Relaxed point defects in CuGaTeS (Cc)

Each is one defect in a periodic cell, named by the atoms that it adds and removes. Nearby atoms may have rearranged, and its site needn't be the most stable one. Unless it was free, the lattice is the bulk crystal's, which may come from another functional.

P in place of one S atom (Cu24Ga24PS23Te24, charge -1), relaxed in r2SCAN:
96
Lattice="-12.1076 0 -5.6366 -0.1563 8.0246 -11.2421 -0.1563 -8.0246 -11.2421" pbc="T T T"
Ga -10.039 -0.848 -25.308
S -10.117 0.995 -23.875
Ga -12.02 0.864 -22.524
Ga -3.969 0.902 -22.48
Cu -8.312 1.222 -22.479
Te -12.15 -4.958 -21.086
S -12.103 -0.996 -21.101
S -4.077 -0.996 -21.091
Te -8.14 -0.948 -21.085
S -8.096 3.022 -21.089
Te -12.164 3.06 -21.101
Ga -9.943 -4.858 -19.668
Cu -10.299 -1.202 -19.698
Cu -2.274 -1.196 -19.672
Ga -5.932 -0.868 -19.68
Cu -6.293 2.795 -19.681
Ga -9.958 3.154 -19.693
Te -6.102 -3.058 -18.273
S -10.06 -2.987 -18.3
S -2.034 -3.005 -18.285
Te -10.119 0.962 -18.289
S -6.053 1.006 -18.279
Te -2.118 0.979 -18.286
S -10.066 5.022 -18.287
Ga -3.889 -3.142 -16.868
Cu -8.264 -2.794 -16.876
Cu -0.236 -2.793 -16.863
Ga -7.913 0.866 -16.874
Cu -4.247 1.217 -16.866
Ga -11.917 4.882 -16.858
Ga -3.892 4.883 -16.88
Cu -8.26 5.236 -16.874
Ga -11.886 -3.245 -16.808
P -11.937 -5.111 -15.474
Te -8.064 -4.956 -15.456
S -3.977 -5.015 -15.47
Te -12.083 -0.951 -15.502
S -8.02 -1 -15.467
Te -4.07 -0.952 -15.461
S -12.022 2.995 -15.479
S -4.008 3.014 -15.466
Te -8.074 3.061 -15.467
S -8.019 7.03 -15.47
Te -12.086 7.079 -15.485
Cu -10.219 -5.252 -14.057
Ga -5.846 -4.874 -14.075
Cu -6.213 -1.219 -14.061
Ga -9.902 -0.871 -14.074
Ga -1.859 -0.889 -14.051
Cu -10.22 2.798 -14.064
Cu -2.203 2.8 -14.058
Ga -5.864 3.145 -14.06
Cu -6.217 6.817 -14.057
Cu -2.189 -5.208 -14.038
Te -6.019 -7.065 -12.66
S -1.967 -7.031 -12.676
Te -10.032 -3.063 -12.66
S -5.964 -3.008 -12.661
S -9.979 1.005 -12.662
Te -6.031 0.955 -12.657
S -1.969 1.005 -12.662
Te -10.038 4.973 -12.668
S -5.971 5.02 -12.662
Te -1.996 -3.047 -12.63
Te -2.015 4.963 -12.65
Cu -0.181 -6.795 -11.256
Ga -7.827 -3.131 -11.259
Ga -11.838 0.879 -11.252
Ga -7.831 4.89 -11.255
Cu -4.157 -2.809 -11.244
Ga -3.818 0.863 -11.245
Cu -8.178 1.221 -11.249
Cu -0.166 1.21 -11.248
Cu -4.166 5.233 -11.248
S -11.95 -1.002 -9.859
S -7.933 3.018 -9.853
Te -3.99 -4.958 -9.811
S -3.918 -1.008 -9.844
Te -7.988 -0.947 -9.844
Te -3.982 3.061 -9.843
Ga -1.679 -4.858 -8.507
Cu -10.142 -1.213 -8.453
Cu -2.108 -1.222 -8.438
Ga -5.779 -0.864 -8.438
Cu -6.131 2.803 -8.441
Ga -1.772 3.141 -8.434
Te -9.953 0.95 -7.054
Te -5.955 -3.056 -7.036
S -1.899 -3.011 -7.029
S -5.888 1.011 -7.038
Te -1.939 0.951 -7.03
Cu -0.087 -2.793 -5.632
Ga -7.756 0.883 -5.634
Cu -4.084 1.219 -5.627
Te -3.921 -0.955 -4.223
Ga -1.712 -0.872 -2.822

P in place of one S atom (Cu24Ga24PS23Te24, charge +1), relaxed in r2SCAN:
96
Lattice="-12.1076 0 -5.6366 -0.1563 8.0246 -11.2421 -0.1563 -8.0246 -11.2421" pbc="T T T"
Ga -10.031 -0.875 -25.312
S -10.144 0.982 -23.891
Ga -12.03 0.871 -22.508
Ga -3.965 0.885 -22.473
Cu -8.329 1.22 -22.5
Te -12.157 -4.96 -21.088
S -12.111 -0.997 -21.1
S -4.079 -0.999 -21.088
Te -8.14 -0.944 -21.102
S -8.1 3.016 -21.099
Te -12.171 3.062 -21.1
Ga -9.943 -4.857 -19.679
Cu -10.295 -1.192 -19.708
Cu -2.274 -1.19 -19.665
Ga -5.932 -0.857 -19.682
Cu -6.292 2.802 -19.679
Ga -9.958 3.158 -19.688
Te -6.104 -3.053 -18.274
S -10.047 -2.977 -18.31
S -2.024 -3.004 -18.291
Te -10.123 0.961 -18.284
S -6.062 1.007 -18.276
Te -2.129 0.976 -18.271
S -10.061 5.022 -18.281
Te -6.117 4.966 -18.262
Cu -12.248 -6.822 -16.862
Ga -3.88 -3.133 -16.885
Cu -8.262 -2.797 -16.875
Cu -0.238 -2.796 -16.855
Ga -7.917 0.874 -16.869
Cu -4.26 1.213 -16.859
Ga -11.918 4.863 -16.871
Ga -3.902 4.877 -16.865
Cu -8.26 5.235 -16.865
Ga -11.862 -3.21 -16.817
P -11.94 -5.089 -15.475
Te -8.05 -4.958 -15.464
S -3.972 -5.006 -15.477
S -8.019 -1.003 -15.472
Te -4.066 -0.956 -15.461
Te -12.091 -0.945 -15.489
S -12.02 2.996 -15.479
S -4.014 3.007 -15.46
Te -8.077 3.065 -15.467
S -8.009 7.027 -15.464
Te -12.084 7.056 -15.479
Cu -10.191 -5.244 -14.059
Ga -5.821 -4.873 -14.065
Cu -6.212 -1.214 -14.062
Ga -9.885 -0.853 -14.074
Cu -10.22 2.795 -14.063
Cu -2.204 2.806 -14.057
Ga -5.869 3.147 -14.053
Cu -6.204 6.822 -14.055
Cu -2.195 -5.213 -14.032
Ga -1.852 -0.873 -14.044
Te -6.019 -7.064 -12.65
Te -10.057 -3.059 -12.669
S -5.965 -3.003 -12.661
S -9.981 1.005 -12.66
Te -6.031 0.951 -12.651
S -1.967 1.011 -12.661
Te -10.046 4.962 -12.662
S -5.969 5.024 -12.659
S -1.952 -7.015 -12.646
Te -1.99 -3.051 -12.628
Te -2.021 4.965 -12.641
Ga -7.83 -3.139 -11.262
Cu -4.153 -2.813 -11.251
Ga -11.838 0.873 -11.254
Cu -8.177 1.22 -11.251
Ga -7.832 4.883 -11.261
Ga -3.818 0.866 -11.247
Cu -0.165 1.213 -11.249
Cu -4.168 5.23 -11.241
S -11.943 -0.999 -9.852
Te -8 -0.946 -9.851
S -7.933 3.016 -9.854
Te -3.997 -4.964 -9.821
S -3.928 -1.008 -9.847
Te -3.988 3.057 -9.843
Ga -1.695 -4.853 -8.492
Cu -10.138 -1.211 -8.444
Cu -2.12 -1.223 -8.433
Ga -5.783 -0.87 -8.436
Cu -6.133 2.804 -8.437
Ga -1.773 3.138 -8.44
Te -9.943 0.955 -7.05
S -1.9 -3.008 -7.021
Te -1.938 0.947 -7.031
S -5.887 1.01 -7.038
Cu -0.086 -2.787 -5.627
Ga -7.74 0.871 -5.628
Cu -4.081 1.215 -5.625
Te -3.907 -0.948 -4.218
Ga -1.695 -0.872 -2.808

P in place of one S atom (Cu24Ga24PS23Te24, atomic moments summing to 0.8 μB), relaxed in r2SCAN:
96
Lattice="-12.1076 0 -5.6366 -0.1563 8.0246 -11.2421 -0.1563 -8.0246 -11.2421" pbc="T T T"
Ga -10.031 -0.868 -25.313
S -10.142 0.982 -23.884
Ga -12.034 0.87 -22.508
Ga -3.968 0.891 -22.472
Cu -8.325 1.218 -22.491
S -12.105 -1 -21.1
S -4.075 -1.001 -21.088
Te -8.144 -0.946 -21.093
S -8.095 3.014 -21.092
Te -12.164 3.064 -21.092
Ga -9.946 -4.857 -19.679
Cu -10.297 -1.197 -19.702
Cu -2.274 -1.196 -19.667
Ga -5.933 -0.865 -19.683
Cu -6.288 2.797 -19.679
Ga -9.957 3.154 -19.686
Te -6.104 -3.056 -18.281
S -10.051 -2.983 -18.307
S -2.031 -3.007 -18.287
Te -10.117 0.959 -18.287
S -6.052 1.004 -18.278
Te -2.126 0.975 -18.281
S -10.061 5.023 -18.283
Cu -12.255 -6.815 -16.873
Ga -3.887 -3.136 -16.877
Cu -8.262 -2.795 -16.877
Cu -0.237 -2.795 -16.862
Ga -7.91 0.867 -16.872
Cu -4.252 1.213 -16.861
Ga -11.917 4.865 -16.865
Ga -3.898 4.88 -16.872
Cu -8.258 5.233 -16.869
Ga -11.865 -3.212 -16.809
P -11.944 -5.091 -15.478
Te -8.052 -4.959 -15.464
S -3.972 -5.012 -15.474
S -8.017 -1.005 -15.468
Te -4.063 -0.957 -15.456
Te -12.092 -0.944 -15.501
S -12.02 2.992 -15.477
S -4.007 3.01 -15.462
Te -8.075 3.06 -15.465
S -8.01 7.027 -15.469
Te -12.083 7.06 -15.48
Cu -10.205 -5.252 -14.06
Ga -5.831 -4.876 -14.069
Cu -6.21 -1.219 -14.061
Ga -9.898 -0.863 -14.083
Cu -10.219 2.793 -14.063
Cu -2.202 2.801 -14.055
Ga -5.864 3.143 -14.059
Cu -6.209 6.816 -14.057
Cu -2.192 -5.212 -14.035
Ga -1.85 -0.882 -14.045
Te -6.022 -7.064 -12.659
S -1.954 -7.018 -12.651
Te -10.05 -3.062 -12.668
S -5.964 -3.008 -12.661
Te -6.031 0.95 -12.657
S -9.977 1 -12.664
S -1.967 1.006 -12.661
Te -10.038 4.965 -12.663
S -5.968 5.019 -12.663
Te -1.99 -3.05 -12.63
Te -2.019 4.965 -12.646
Ga -7.827 -3.141 -11.259
Ga -11.838 0.874 -11.259
Cu -8.176 1.22 -11.252
Ga -7.828 4.888 -11.259
Cu -4.154 -2.815 -11.248
Ga -3.819 0.863 -11.246
Cu -0.163 1.212 -11.25
Cu -4.167 5.23 -11.245
S -11.945 -0.999 -9.856
Te -7.994 -0.95 -9.85
S -7.936 3.018 -9.855
Te -3.988 -4.963 -9.814
S -3.922 -1.012 -9.846
Te -11.999 3.061 -9.848
Te -3.984 3.059 -9.842
Ga -1.686 -4.859 -8.489
Cu -10.139 -1.214 -8.451
Cu -2.114 -1.226 -8.436
Ga -5.781 -0.87 -8.439
Cu -6.133 2.8 -8.442
Ga -1.773 3.138 -8.438
Te -9.941 0.952 -7.056
Te -5.959 -3.056 -7.034
S -1.902 -3.011 -7.023
Te -1.939 0.947 -7.033
S -5.887 1.008 -7.041
Cu -0.089 -2.791 -5.627
Ga -7.744 0.873 -5.632
Cu -4.082 1.217 -5.627
Te -3.911 -0.949 -4.215
Ga -1.7 -0.871 -2.812
